Relaxed structures from a DFT study of these cases:
- a 2-atom Ni cluster on bare GaN(10-10)
- a single Ni adatom on bare GaN(10-10)
- a 3-atom Ni cluster on bare GaN(10-10)
- a 4-atom Ni cluster on bare GaN(10-10)
- a 5-atom Ni cluster on bare GaN(10-10)
- a 6-atom Ni cluster on bare GaN(10-10)

They can include metastable forms and reference structures, such as a clean host or a free molecule. Learned potentials proposed many of the starting structures, and made any amorphous part.

A slab (Ga48N48Ni4), relaxed in PBEsol with the first 48 atoms held:
100
Lattice="10.8451 0 0 -4.9375 9.0948 0 0 0 27.6" pbc="T T F"
N 8.517 0.959 2
N 0.464 2.475 2
N 3.256 3.991 2
N 6.048 5.507 2
N -2.005 7.022 2
N 0.787 8.538 2
Ga 1.319 0.9 2.248
Ga 4.111 2.416 2.248
Ga 6.903 3.932 2.248
Ga -1.15 5.448 2.248
Ga 1.642 6.964 2.248
Ga 4.434 8.479 2.248
Ga 6.825 0.746 2.797
Ga -1.228 2.262 2.797
Ga 1.564 3.778 2.797
Ga 4.356 5.293 2.797
Ga -3.697 6.809 2.797
Ga -0.904 8.325 2.797
N 3.105 0.939 2.882
N 5.898 2.455 2.882
N -2.156 3.97 2.882
N 0.637 5.486 2.882
N 3.429 7.002 2.882
N -4.624 8.518 2.882
N 7.118 0.207 4.729
N -0.935 1.723 4.729
N 1.857 3.238 4.729
N 4.649 4.754 4.729
N -3.404 6.27 4.729
N -0.612 7.786 4.729
Ga -0.011 0.02 4.779
Ga 2.781 1.536 4.779
Ga 5.573 3.052 4.779
Ga -2.48 4.567 4.779
Ga 0.312 6.083 4.779
Ga 3.105 7.599 4.779
N 1.699 0.199 5.649
Ga 8.215 1.514 5.622
N 4.491 1.715 5.649
Ga 0.162 3.03 5.622
N 7.284 3.231 5.649
Ga 2.955 4.546 5.622
N -0.77 4.747 5.649
Ga 5.747 6.062 5.622
N 2.023 6.263 5.649
Ga -2.306 7.578 5.622
N 4.815 7.778 5.649
Ga 0.486 9.093 5.622
Ga 1.405 0.759 7.536
N 8.53 0.964 7.457
Ga 4.159 2.267 7.483
N 0.449 2.469 7.505
Ga 7.002 3.81 7.483
N 3.243 3.987 7.481
Ga -1.079 5.298 7.536
N 6.058 5.516 7.481
Ga 1.703 6.824 7.503
N -1.992 7.032 7.505
Ga 4.518 8.353 7.503
N 0.776 8.529 7.457
Ga 6.813 0.768 8.328
N 5.884 2.479 8.298
Ga 4.337 5.328 8.327
Ga 9.573 2.267 8.424
Ga 1.544 3.794 8.379
N 0.629 5.511 8.439
Ga -3.699 6.836 8.38
N 3.419 7.02 8.388
Ga -0.885 8.365 8.424
N 6.205 8.538 8.44
N 3.109 0.977 8.46
N 8.655 3.988 8.46
N 7.12 0.203 10.09
Ga 5.602 3 10.105
N 4.663 4.728 10.2
Ga 3.094 7.618 10.239
Ga 0.04 0.033 10.348
N 9.88 1.692 10.305
N 1.882 3.199 10.289
Ga 0.274 6.048 10.348
N 7.46 6.227 10.289
N -0.57 7.794 10.305
Ga 2.854 1.496 10.406
Ga 8.359 4.485 10.406
Ga 0.073 3.145 10.908
Ga -2.354 7.715 10.908
Ga 2.919 4.633 10.955
Ga 5.693 6.139 10.955
N 1.724 0.2 11.186
N 4.593 1.737 11.193
N 7.21 3.158 11.193
N -0.783 4.726 11.186
N 2.021 6.236 11.185
N 4.838 7.766 11.186
Ga 5.555 0.021 11.279
Ga 8.125 1.416 11.279
Ni 5.851 2.54 12.419
Ni 1.891 7.504 12.545
Ni 3.846 8.565 12.545
Ni 6.894 0.619 13.26

A slab (Ga48N48Ni4), relaxed in rev-vdW-DF2 with the first 48 atoms held:
100
Lattice="10.8451 0 0 -4.9375 9.0948 0 0 0 27.6" pbc="T T F"
N 8.517 0.959 2
N 0.464 2.475 2
N 3.256 3.991 2
N 6.048 5.507 2
N -2.005 7.022 2
N 0.787 8.538 2
Ga 1.319 0.9 2.248
Ga 4.111 2.416 2.248
Ga 6.903 3.932 2.248
Ga -1.15 5.448 2.248
Ga 1.642 6.964 2.248
Ga 4.434 8.479 2.248
Ga 6.825 0.746 2.797
Ga -1.228 2.262 2.797
Ga 1.564 3.778 2.797
Ga 4.356 5.293 2.797
Ga -3.697 6.809 2.797
Ga -0.904 8.325 2.797
N 3.105 0.939 2.882
N 5.898 2.455 2.882
N -2.156 3.97 2.882
N 0.637 5.486 2.882
N 3.429 7.002 2.882
N -4.624 8.518 2.882
N 7.118 0.207 4.729
N -0.935 1.723 4.729
N 1.857 3.238 4.729
N 4.649 4.754 4.729
N -3.404 6.27 4.729
N -0.612 7.786 4.729
Ga -0.011 0.02 4.779
Ga 2.781 1.536 4.779
Ga 5.573 3.052 4.779
Ga -2.48 4.567 4.779
Ga 0.312 6.083 4.779
Ga 3.105 7.599 4.779
N 1.699 0.199 5.649
Ga 8.215 1.514 5.622
N 4.491 1.715 5.649
Ga 0.162 3.03 5.622
N 7.284 3.231 5.649
Ga 2.955 4.546 5.622
N -0.77 4.747 5.649
Ga 5.747 6.062 5.622
N 2.023 6.263 5.649
Ga -2.306 7.578 5.622
N 4.815 7.778 5.649
Ga 0.486 9.093 5.622
N 8.529 0.964 7.474
Ga 4.161 2.262 7.502
N 0.449 2.471 7.521
Ga 7.005 3.806 7.502
N 3.243 3.987 7.495
N 6.058 5.516 7.495
Ga 1.704 6.82 7.519
N -1.993 7.033 7.521
Ga 4.521 8.35 7.519
N 0.776 8.53 7.474
Ga 1.406 0.756 7.555
Ga -1.077 5.296 7.555
N 5.887 2.475 8.333
Ga 6.818 0.759 8.37
Ga 1.548 3.79 8.415
Ga 4.341 5.322 8.36
Ga -3.698 6.83 8.415
N 3.42 7.019 8.418
N 3.107 0.978 8.498
Ga 9.575 2.265 8.457
N 8.655 3.99 8.498
N 0.63 5.511 8.477
Ga -0.885 8.362 8.457
N 6.204 8.537 8.477
N 7.12 0.202 10.152
Ga 5.607 2.99 10.152
N 4.665 4.726 10.242
N 1.881 3.205 10.34
N 7.456 6.232 10.34
Ga 3.099 7.61 10.278
Ga 0.038 0.027 10.399
N 9.878 1.693 10.352
Ga 0.28 6.046 10.399
N -0.57 7.796 10.352
Ga 2.853 1.498 10.462
Ga 8.358 4.487 10.462
Ga 0.076 3.139 10.998
Ga -2.351 7.71 10.998
Ga 2.93 4.625 11.05
Ga 5.694 6.125 11.05
N 1.719 0.204 11.264
N 4.595 1.746 11.263
N 7.201 3.161 11.263
N -0.784 4.733 11.264
N 2.027 6.247 11.254
N 4.825 7.767 11.254
Ga 5.549 0.021 11.352
Ga 8.128 1.421 11.352
Ni 5.814 2.609 12.534
Ni 1.878 7.497 12.658
Ni 3.858 8.572 12.658
Ni 6.877 0.65 13.36

A slab (Ga48N48Ni4, net moment 2 μB), relaxed in PBEsol with the first 48 atoms held:
100
Lattice="10.8451 0 0 -4.9375 9.0948 0 0 0 27.6" pbc="T T F"
N 8.517 0.959 2
N 0.464 2.475 2
N 3.256 3.991 2
N 6.048 5.507 2
N -2.005 7.022 2
N 0.787 8.538 2
Ga 1.319 0.9 2.248
Ga 4.111 2.416 2.248
Ga 6.903 3.932 2.248
Ga -1.15 5.448 2.248
Ga 1.642 6.964 2.248
Ga 4.434 8.479 2.248
Ga 6.825 0.746 2.797
Ga -1.228 2.262 2.797
Ga 1.564 3.778 2.797
Ga 4.356 5.293 2.797
Ga -3.697 6.809 2.797
Ga -0.904 8.325 2.797
N 3.105 0.939 2.882
N 5.898 2.455 2.882
N -2.156 3.97 2.882
N 0.637 5.486 2.882
N 3.429 7.002 2.882
N -4.624 8.518 2.882
N 7.118 0.207 4.729
N -0.935 1.723 4.729
N 1.857 3.238 4.729
N 4.649 4.754 4.729
N -3.404 6.27 4.729
N -0.612 7.786 4.729
Ga -0.011 0.02 4.779
Ga 2.781 1.536 4.779
Ga 5.573 3.052 4.779
Ga -2.48 4.567 4.779
Ga 0.312 6.083 4.779
Ga 3.105 7.599 4.779
N 1.699 0.199 5.649
Ga 8.215 1.514 5.622
N 4.491 1.715 5.649
Ga 0.162 3.03 5.622
N 7.284 3.231 5.649
Ga 2.955 4.546 5.622
N -0.77 4.747 5.649
Ga 5.747 6.062 5.622
N 2.023 6.263 5.649
Ga -2.306 7.578 5.622
N 4.815 7.778 5.649
Ga 0.486 9.093 5.622
Ga 1.396 0.759 7.515
N 8.514 0.96 7.479
Ga 4.186 2.27 7.508
N 0.457 2.473 7.487
Ga 6.984 3.789 7.508
N 3.254 3.984 7.483
Ga -1.074 5.306 7.515
N 6.055 5.504 7.483
Ga 1.714 6.823 7.507
N -1.999 7.027 7.487
Ga 4.513 8.343 7.507
N 0.787 8.541 7.479
Ga 4.342 5.319 8.346
Ga 6.81 0.773 8.376
N 3.095 0.969 8.424
Ga 9.589 2.281 8.381
N 5.883 2.482 8.412
Ga 1.541 3.809 8.357
N 8.67 3.995 8.423
N 0.622 5.515 8.415
Ga -3.71 6.846 8.357
N 3.421 7.016 8.384
Ga -0.905 8.359 8.381
N 6.205 8.546 8.415
N 7.141 0.165 10.204
Ga 2.775 1.496 10.334
N -0.92 1.7 10.257
Ga 5.593 3.015 10.299
N 1.867 3.218 10.261
Ga -2.443 4.551 10.334
N 4.662 4.73 10.252
Ga 0.325 6.055 10.349
N -3.392 6.25 10.261
Ga 3.125 7.562 10.287
N -0.601 7.76 10.257
Ga -4.932 9.089 10.349
Ga 0.076 3.175 10.89
Ga 2.873 4.699 10.885
Ga 5.663 6.214 10.885
Ga -2.381 7.729 10.89
Ga 5.409 0.015 11.096
Ga 8.209 1.535 11.096
N 4.47 1.724 11.145
N 7.287 3.253 11.144
N 1.691 0.204 11.17
N -0.769 4.756 11.17
N 2.025 6.285 11.153
N 4.795 7.789 11.154
Ni 7.132 0.18 12.747
Ni 5.141 1.49 12.888
Ni 7.119 2.565 12.888
Ni 6.566 1.224 14.63

A slab (Ga48N48Ni4, net moment 2 μB), relaxed in rev-vdW-DF2 with the first 48 atoms held:
100
Lattice="10.8451 0 0 -4.9375 9.0948 0 0 0 27.6" pbc="T T F"
N 8.517 0.959 2
N 0.464 2.475 2
N 3.256 3.991 2
N 6.048 5.507 2
N -2.005 7.022 2
N 0.787 8.538 2
Ga 1.319 0.9 2.248
Ga 4.111 2.416 2.248
Ga 6.903 3.932 2.248
Ga -1.15 5.448 2.248
Ga 1.642 6.964 2.248
Ga 4.434 8.479 2.248
Ga 6.825 0.746 2.797
Ga -1.228 2.262 2.797
Ga 1.564 3.778 2.797
Ga 4.356 5.293 2.797
Ga -3.697 6.809 2.797
Ga -0.904 8.325 2.797
N 3.105 0.939 2.882
N 5.898 2.455 2.882
N -2.156 3.97 2.882
N 0.637 5.486 2.882
N 3.429 7.002 2.882
N -4.624 8.518 2.882
N 7.118 0.207 4.729
N -0.935 1.723 4.729
N 1.857 3.238 4.729
N 4.649 4.754 4.729
N -3.404 6.27 4.729
N -0.612 7.786 4.729
Ga -0.011 0.02 4.779
Ga 2.781 1.536 4.779
Ga 5.573 3.052 4.779
Ga -2.48 4.567 4.779
Ga 0.312 6.083 4.779
Ga 3.105 7.599 4.779
N 1.699 0.199 5.649
Ga 8.215 1.514 5.622
N 4.491 1.715 5.649
Ga 0.162 3.03 5.622
N 7.284 3.231 5.649
Ga 2.955 4.546 5.622
N -0.77 4.747 5.649
Ga 5.747 6.062 5.622
N 2.023 6.263 5.649
Ga -2.306 7.578 5.622
N 4.815 7.778 5.649
Ga 0.486 9.093 5.622
Ga 1.399 0.756 7.536
N 8.517 0.962 7.49
Ga 4.186 2.266 7.526
N 0.456 2.473 7.505
Ga 6.988 3.787 7.526
N 3.253 3.984 7.498
Ga -1.072 5.302 7.536
N 6.055 5.506 7.498
Ga 1.714 6.819 7.524
N -1.999 7.028 7.505
Ga 4.516 8.341 7.524
N 0.785 8.54 7.489
Ga 6.812 0.77 8.397
Ga 9.59 2.275 8.421
N 5.882 2.483 8.442
Ga 1.543 3.803 8.395
Ga 4.345 5.314 8.379
Ga -3.707 6.841 8.395
N 3.421 7.016 8.418
Ga -0.901 8.355 8.421
N 3.096 0.969 8.464
N 8.67 3.995 8.464
N 0.622 5.514 8.455
N -4.64 8.545 8.455
N 7.138 0.169 10.224
N 9.917 1.696 10.312
Ga 5.597 3.009 10.341
N 1.868 3.216 10.312
N 4.663 4.729 10.297
N -3.391 6.248 10.312
Ga 3.125 7.562 10.328
N -0.593 7.766 10.312
Ga 2.785 1.491 10.392
Ga -2.444 4.54 10.392
Ga 0.326 6.051 10.405
Ga -4.929 9.086 10.405
Ga 0.079 3.16 10.983
Ga 2.878 4.691 10.976
Ga 5.667 6.205 10.976
Ga -2.37 7.719 10.983
Ga 5.444 0.006 11.184
N 1.694 0.204 11.249
Ga 8.198 1.501 11.184
N 4.483 1.719 11.215
N 7.284 3.24 11.215
N -0.771 4.754 11.249
N 2.026 6.291 11.229
N 4.789 7.791 11.23
Ni 7.146 0.156 12.957
Ni 5.12 1.493 12.991
Ni 7.127 2.583 12.991
Ni 6.527 1.295 14.797

A slab (Ga48N48Ni5, net moment 4 μB), relaxed in r2SCAN+rVV10 with the first 48 atoms held:
101
Lattice="10.8451 0 0 -4.9375 9.0948 0 0 0 27.6" pbc="T T F"
N 8.517 0.959 2
N 0.464 2.475 2
N 3.256 3.991 2
N 6.048 5.507 2
N -2.005 7.022 2
N 0.787 8.538 2
Ga 1.319 0.9 2.248
Ga 4.111 2.416 2.248
Ga 6.903 3.932 2.248
Ga -1.15 5.448 2.248
Ga 1.642 6.964 2.248
Ga 4.434 8.479 2.248
Ga 6.825 0.746 2.797
Ga -1.228 2.262 2.797
Ga 1.564 3.778 2.797
Ga 4.356 5.293 2.797
Ga -3.697 6.809 2.797
Ga -0.904 8.325 2.797
N 3.105 0.939 2.882
N 5.898 2.455 2.882
N -2.156 3.97 2.882
N 0.637 5.486 2.882
N 3.429 7.002 2.882
N -4.624 8.518 2.882
N 7.118 0.207 4.729
N -0.935 1.723 4.729
N 1.857 3.238 4.729
N 4.649 4.754 4.729
N -3.404 6.27 4.729
N -0.612 7.786 4.729
Ga -0.011 0.02 4.779
Ga 2.781 1.536 4.779
Ga 5.573 3.052 4.779
Ga -2.48 4.567 4.779
Ga 0.312 6.083 4.779
Ga 3.105 7.599 4.779
N 1.699 0.199 5.649
Ga 8.215 1.514 5.622
N 4.491 1.715 5.649
Ga 0.162 3.03 5.622
N 7.284 3.231 5.649
Ga 2.955 4.546 5.622
N -0.77 4.747 5.649
Ga 5.747 6.062 5.622
N 2.023 6.263 5.649
Ga -2.306 7.578 5.622
N 4.815 7.778 5.649
Ga 0.486 9.093 5.622
Ga 1.392 0.758 7.513
N 8.521 0.962 7.46
Ga 4.179 2.269 7.497
N 0.45 2.471 7.496
Ga 6.989 3.795 7.497
N 3.25 3.985 7.482
Ga -1.07 5.309 7.513
N 6.057 5.509 7.482
Ga 1.71 6.83 7.495
N -1.994 7.032 7.496
Ga 4.509 8.35 7.495
N 0.782 8.536 7.46
Ga 4.349 5.308 8.341
Ga 6.806 0.782 8.35
N 3.091 0.966 8.41
Ga 9.574 2.27 8.403
N 5.878 2.49 8.37
Ga 1.543 3.801 8.36
N 8.674 3.997 8.41
N 0.635 5.517 8.419
Ga -3.705 6.84 8.36
N 3.426 7.005 8.38
Ga -0.887 8.366 8.403
N 6.195 8.536 8.418
N 7.127 0.191 10.109
N 4.669 4.719 10.236
Ga 3.099 7.609 10.215
Ga 0.017 0.02 10.32
Ga 2.791 1.48 10.318
N 9.891 1.693 10.276
Ga 5.612 2.98 10.252
N 1.871 3.215 10.267
Ga -2.439 4.528 10.318
Ga 0.297 6.059 10.321
N -3.392 6.247 10.267
N -0.577 7.785 10.276
Ga 0.069 3.149 10.893
Ga 2.915 4.637 10.947
Ga 5.694 6.146 10.948
Ga -2.354 7.721 10.894
N 4.499 1.677 11.098
N 7.31 3.203 11.098
N 1.695 0.192 11.153
N -0.761 4.745 11.153
N 2.038 6.257 11.172
N 4.809 7.762 11.171
Ga 5.523 0.004 11.262
Ga 8.158 1.435 11.262
Ni 1.801 7.486 12.626
Ni 3.911 8.631 12.626
Ni 4.868 2.018 12.899
Ni 6.825 3.082 12.901
Ni 6.854 0.693 13.17

A slab (Ga48N48Ni5, net moment 2 μB), relaxed in r2SCAN+rVV10 with the first 48 atoms held:
101
Lattice="10.8451 0 0 -4.9375 9.0948 0 0 0 27.6" pbc="T T F"
N 8.517 0.959 2
N 0.464 2.475 2
N 3.256 3.991 2
N 6.048 5.507 2
N -2.005 7.022 2
N 0.787 8.538 2
Ga 1.319 0.9 2.248
Ga 4.111 2.416 2.248
Ga 6.903 3.932 2.248
Ga -1.15 5.448 2.248
Ga 1.642 6.964 2.248
Ga 4.434 8.479 2.248
Ga 6.825 0.746 2.797
Ga -1.228 2.262 2.797
Ga 1.564 3.778 2.797
Ga 4.356 5.293 2.797
Ga -3.697 6.809 2.797
Ga -0.904 8.325 2.797
N 3.105 0.939 2.882
N 5.898 2.455 2.882
N -2.156 3.97 2.882
N 0.637 5.486 2.882
N 3.429 7.002 2.882
N -4.624 8.518 2.882
N 7.118 0.207 4.729
N -0.935 1.723 4.729
N 1.857 3.238 4.729
N 4.649 4.754 4.729
N -3.404 6.27 4.729
N -0.612 7.786 4.729
Ga -0.011 0.02 4.779
Ga 2.781 1.536 4.779
Ga 5.573 3.052 4.779
Ga -2.48 4.567 4.779
Ga 0.312 6.083 4.779
Ga 3.105 7.599 4.779
N 1.699 0.199 5.649
Ga 8.215 1.514 5.622
N 4.491 1.715 5.649
Ga 0.162 3.03 5.622
N 7.284 3.231 5.649
Ga 2.955 4.546 5.622
N -0.77 4.747 5.649
Ga 5.747 6.062 5.622
N 2.023 6.263 5.649
Ga -2.306 7.578 5.622
N 4.815 7.778 5.649
Ga 0.486 9.093 5.622
N 8.508 0.955 7.449
N 0.472 2.479 7.448
Ga 1.395 0.764 7.502
Ga 4.193 2.274 7.52
Ga 6.978 3.79 7.511
N 3.26 3.992 7.482
Ga -1.071 5.309 7.511
N 6.049 5.504 7.486
Ga 1.717 6.817 7.52
N -2.004 7.02 7.486
Ga 4.508 8.341 7.502
N 0.784 8.535 7.482
Ga -1.257 2.316 8.305
Ga 6.818 0.783 8.358
N 3.088 0.948 8.42
N 5.889 2.493 8.435
Ga 1.537 3.803 8.359
N -2.184 4.023 8.422
Ga 4.35 5.311 8.365
N 0.61 5.514 8.435
Ga -3.699 6.814 8.365
N 3.431 7.021 8.42
Ga -0.915 8.341 8.365
N -4.623 8.514 8.402
N -0.922 1.7 10.045
Ga -0.016 0.029 10.25
N 7.111 0.158 10.193
N 1.901 3.218 10.194
Ga 2.833 1.536 10.319
N 4.686 4.745 10.288
N -3.396 6.255 10.302
Ga 3.076 7.555 10.319
N -0.624 7.75 10.288
Ga 5.632 3.009 10.381
Ga -2.437 4.488 10.363
Ga 0.317 6.011 10.381
Ga 5.363 0.133 10.884
Ga 2.875 4.67 10.884
Ga 5.668 6.216 10.956
Ga -2.392 7.728 10.956
Ga 8.288 1.45 11.053
Ga 0.178 2.935 11.056
N 1.672 0.252 11.223
N 4.504 1.708 11.159
N 7.324 3.175 11.211
N -0.747 4.683 11.211
N 2.022 6.248 11.16
N 4.785 7.831 11.225
Ni 9.456 0.105 12.608
Ni 0.672 1.219 12.607
Ni 8.119 2.674 12.935
Ni -0.759 3.751 12.936
Ni -0.957 1.776 14.197

A slab (Ga48N48Ni5, net moment 4 μB), relaxed in r2SCAN+rVV10 with the first 48 atoms held:
101
Lattice="10.8451 0 0 -4.9375 9.0948 0 0 0 27.6" pbc="T T F"
N 8.517 0.959 2
N 0.464 2.475 2
N 3.256 3.991 2
N 6.048 5.507 2
N -2.005 7.022 2
N 0.787 8.538 2
Ga 1.319 0.9 2.248
Ga 4.111 2.416 2.248
Ga 6.903 3.932 2.248
Ga -1.15 5.448 2.248
Ga 1.642 6.964 2.248
Ga 4.434 8.479 2.248
Ga 6.825 0.746 2.797
Ga -1.228 2.262 2.797
Ga 1.564 3.778 2.797
Ga 4.356 5.293 2.797
Ga -3.697 6.809 2.797
Ga -0.904 8.325 2.797
N 3.105 0.939 2.882
N 5.898 2.455 2.882
N -2.156 3.97 2.882
N 0.637 5.486 2.882
N 3.429 7.002 2.882
N -4.624 8.518 2.882
N 7.118 0.207 4.729
N -0.935 1.723 4.729
N 1.857 3.238 4.729
N 4.649 4.754 4.729
N -3.404 6.27 4.729
N -0.612 7.786 4.729
Ga -0.011 0.02 4.779
Ga 2.781 1.536 4.779
Ga 5.573 3.052 4.779
Ga -2.48 4.567 4.779
Ga 0.312 6.083 4.779
Ga 3.105 7.599 4.779
N 1.699 0.199 5.649
Ga 8.215 1.514 5.622
N 4.491 1.715 5.649
Ga 0.162 3.03 5.622
N 7.284 3.231 5.649
Ga 2.955 4.546 5.622
N -0.77 4.747 5.649
Ga 5.747 6.062 5.622
N 2.023 6.263 5.649
Ga -2.306 7.578 5.622
N 4.815 7.778 5.649
Ga 0.486 9.093 5.622
Ga 1.396 0.758 7.515
N 8.527 0.962 7.48
Ga 4.182 2.276 7.504
N 0.476 2.486 7.502
Ga 6.978 3.802 7.499
N 3.253 3.987 7.464
Ga -1.075 5.303 7.512
N 6.051 5.51 7.462
Ga 1.711 6.817 7.498
N -2.017 7.016 7.488
Ga 4.519 8.34 7.496
N 0.781 8.534 7.483
Ga 6.815 0.771 8.337
N 3.091 0.967 8.412
Ga -1.234 2.292 8.361
N 5.9 2.47 8.384
Ga 1.588 3.811 8.408
N 8.668 3.987 8.423
Ga 4.342 5.322 8.351
N 0.627 5.506 8.411
Ga 7.108 6.821 8.394
N 3.412 7.033 8.374
Ga -0.933 8.352 8.356
N 6.197 8.543 8.418
N 4.66 4.734 10.126
N 7.151 0.174 10.236
Ga 3.154 7.546 10.245
N -0.922 1.697 10.277
Ga 5.54 3.029 10.256
N 1.911 3.241 10.311
Ga -2.451 4.567 10.325
Ga 0.306 6.024 10.306
N 7.434 6.244 10.258
N -0.599 7.746 10.257
Ga -4.911 9.068 10.329
Ga 2.797 1.506 10.354
Ga 5.361 0.117 10.876
Ga 8.149 1.622 10.918
Ga 0.122 3.168 10.905
Ga -2.394 7.701 10.888
N 4.516 1.698 11.113
N 2.016 6.255 11.081
N 4.841 7.734 11.116
N 1.703 0.193 11.151
N 7.27 3.226 11.18
Ga 3.056 4.582 11.202
N -0.769 4.73 11.155
Ga 5.726 5.971 11.245
Ni 6.432 4.153 12.625
Ni 2.402 6.337 12.883
Ni 4.395 7.394 12.91
Ni 4.428 5.117 13.219
Ni 3.465 6.566 14.837

A slab (Ga48N48Ni5, net moment 4 μB), relaxed in r2SCAN+rVV10 with the first 48 atoms held:
101
Lattice="10.8451 0 0 -4.9375 9.0948 0 0 0 27.6" pbc="T T F"
N 8.517 0.959 2
N 0.464 2.475 2
N 3.256 3.991 2
N 6.048 5.507 2
N -2.005 7.022 2
N 0.787 8.538 2
Ga 1.319 0.9 2.248
Ga 4.111 2.416 2.248
Ga 6.903 3.932 2.248
Ga -1.15 5.448 2.248
Ga 1.642 6.964 2.248
Ga 4.434 8.479 2.248
Ga 6.825 0.746 2.797
Ga -1.228 2.262 2.797
Ga 1.564 3.778 2.797
Ga 4.356 5.293 2.797
Ga -3.697 6.809 2.797
Ga -0.904 8.325 2.797
N 3.105 0.939 2.882
N 5.898 2.455 2.882
N -2.156 3.97 2.882
N 0.637 5.486 2.882
N 3.429 7.002 2.882
N -4.624 8.518 2.882
N 7.118 0.207 4.729
N -0.935 1.723 4.729
N 1.857 3.238 4.729
N 4.649 4.754 4.729
N -3.404 6.27 4.729
N -0.612 7.786 4.729
Ga -0.011 0.02 4.779
Ga 2.781 1.536 4.779
Ga 5.573 3.052 4.779
Ga -2.48 4.567 4.779
Ga 0.312 6.083 4.779
Ga 3.105 7.599 4.779
N 1.699 0.199 5.649
Ga 8.215 1.514 5.622
N 4.491 1.715 5.649
Ga 0.162 3.03 5.622
N 7.284 3.231 5.649
Ga 2.955 4.546 5.622
N -0.77 4.747 5.649
Ga 5.747 6.062 5.622
N 2.023 6.263 5.649
Ga -2.306 7.578 5.622
N 4.815 7.778 5.649
Ga 0.486 9.093 5.622
Ga 1.4 0.771 7.494
N 8.508 0.954 7.46
Ga 4.185 2.267 7.524
N 0.472 2.477 7.457
Ga 6.964 3.791 7.49
N 3.247 3.984 7.499
Ga -1.063 5.317 7.488
N 6.043 5.507 7.476
Ga 1.719 6.831 7.509
N -1.995 7.024 7.473
Ga 4.504 8.345 7.495
N 0.78 8.546 7.503
Ga -1.242 2.29 8.335
N 8.674 3.996 8.348
Ga 6.83 0.782 8.392
N 3.076 0.958 8.434
N 5.89 2.49 8.431
Ga 1.527 3.78 8.399
Ga 4.342 5.316 8.357
N 0.626 5.508 8.401
Ga -3.693 6.835 8.352
N 3.428 7.031 8.421
Ga -0.938 8.341 8.405
N -4.626 8.528 8.373
N -0.905 1.699 10.1
Ga 0.035 0.013 10.21
Ga -2.452 4.528 10.191
N 7.442 6.25 10.197
N 7.144 0.205 10.27
Ga 2.804 1.487 10.349
Ga 5.584 2.999 10.339
N 1.843 3.192 10.281
N 4.663 4.734 10.279
Ga 0.349 6.072 10.287
Ga 3.086 7.574 10.315
N -0.636 7.76 10.283
Ga 5.355 0.12 10.887
Ga 2.857 4.661 10.885
Ga 5.71 6.173 10.923
N 7.33 3.204 11.12
N -0.751 4.725 11.076
N 2.026 6.258 11.144
N 1.695 0.147 11.228
Ga 8.314 1.51 11.189
N 4.495 1.704 11.164
Ga 0.102 2.981 11.217
N 4.823 7.795 11.183
Ga -2.326 7.496 11.318
Ni -1.54 5.466 12.627
Ni 4.614 9.035 12.617
Ni 0.78 1.036 12.654
Ni 7.699 3.85 12.813
Ni 9.576 2.304 13.077

A slab (Ga48N48Ni5), relaxed in r2SCAN+rVV10 with the first 48 atoms held:
101
Lattice="10.8451 0 0 -4.9375 9.0948 0 0 0 27.6" pbc="T T F"
N 8.517 0.959 2
N 0.464 2.475 2
N 3.256 3.991 2
N 6.048 5.507 2
N -2.005 7.022 2
N 0.787 8.538 2
Ga 1.319 0.9 2.248
Ga 4.111 2.416 2.248
Ga 6.903 3.932 2.248
Ga -1.15 5.448 2.248
Ga 1.642 6.964 2.248
Ga 4.434 8.479 2.248
Ga 6.825 0.746 2.797
Ga -1.228 2.262 2.797
Ga 1.564 3.778 2.797
Ga 4.356 5.293 2.797
Ga -3.697 6.809 2.797
Ga -0.904 8.325 2.797
N 3.105 0.939 2.882
N 5.898 2.455 2.882
N -2.156 3.97 2.882
N 0.637 5.486 2.882
N 3.429 7.002 2.882
N -4.624 8.518 2.882
N 7.118 0.207 4.729
N -0.935 1.723 4.729
N 1.857 3.238 4.729
N 4.649 4.754 4.729
N -3.404 6.27 4.729
N -0.612 7.786 4.729
Ga -0.011 0.02 4.779
Ga 2.781 1.536 4.779
Ga 5.573 3.052 4.779
Ga -2.48 4.567 4.779
Ga 0.312 6.083 4.779
Ga 3.105 7.599 4.779
N 1.699 0.199 5.649
Ga 8.215 1.514 5.622
N 4.491 1.715 5.649
Ga 0.162 3.03 5.622
N 7.284 3.231 5.649
Ga 2.955 4.546 5.622
N -0.77 4.747 5.649
Ga 5.747 6.062 5.622
N 2.023 6.263 5.649
Ga -2.306 7.578 5.622
N 4.815 7.778 5.649
Ga 0.486 9.093 5.622
N -2.013 7.015 7.447
N 0.798 8.541 7.447
Ga 1.394 0.758 7.513
N 8.524 0.959 7.478
Ga 4.189 2.276 7.513
N 0.466 2.472 7.485
Ga 6.978 3.785 7.521
N 3.257 3.987 7.485
Ga -1.076 5.309 7.503
N 6.044 5.501 7.478
Ga 1.718 6.825 7.503
Ga 4.516 8.336 7.521
Ga -0.934 8.379 8.297
Ga 6.8 0.774 8.35
N 3.078 0.99 8.424
Ga -1.234 2.278 8.362
N 5.871 2.482 8.435
Ga 1.562 3.781 8.365
N -2.152 3.987 8.419
Ga 4.346 5.307 8.362
N 0.639 5.481 8.403
Ga -3.706 6.846 8.35
N 3.412 7.008 8.419
N -4.633 8.555 8.435
N -0.598 7.761 10.034
N 7.168 0.189 10.18
N 7.429 6.218 10.179
N -0.896 1.714 10.285
N 1.865 3.224 10.303
Ga 8.337 4.524 10.318
N 4.635 4.717 10.285
Ga 0.308 6.092 10.252
Ga 3.156 7.599 10.318
Ga 2.824 1.457 10.369
Ga 5.575 2.977 10.384
Ga -4.887 9.073 10.384
Ga 8.137 1.64 10.878
Ga 5.684 6.195 10.878
Ga 0.079 3.192 10.951
Ga 2.864 4.704 10.951
Ga -2.242 7.512 11.033
Ga 0.505 9.003 11.033
N 1.744 0.142 11.22
N 4.515 1.647 11.22
N 7.282 3.216 11.159
N -0.804 4.806 11.231
N 1.991 6.323 11.231
N 4.828 7.771 11.159
Ni -1.076 6.207 12.622
Ni 0.966 7.314 12.622
Ni 4.53 0.67 12.944
Ni -2.382 8.691 12.945
Ni -0.629 7.82 14.236
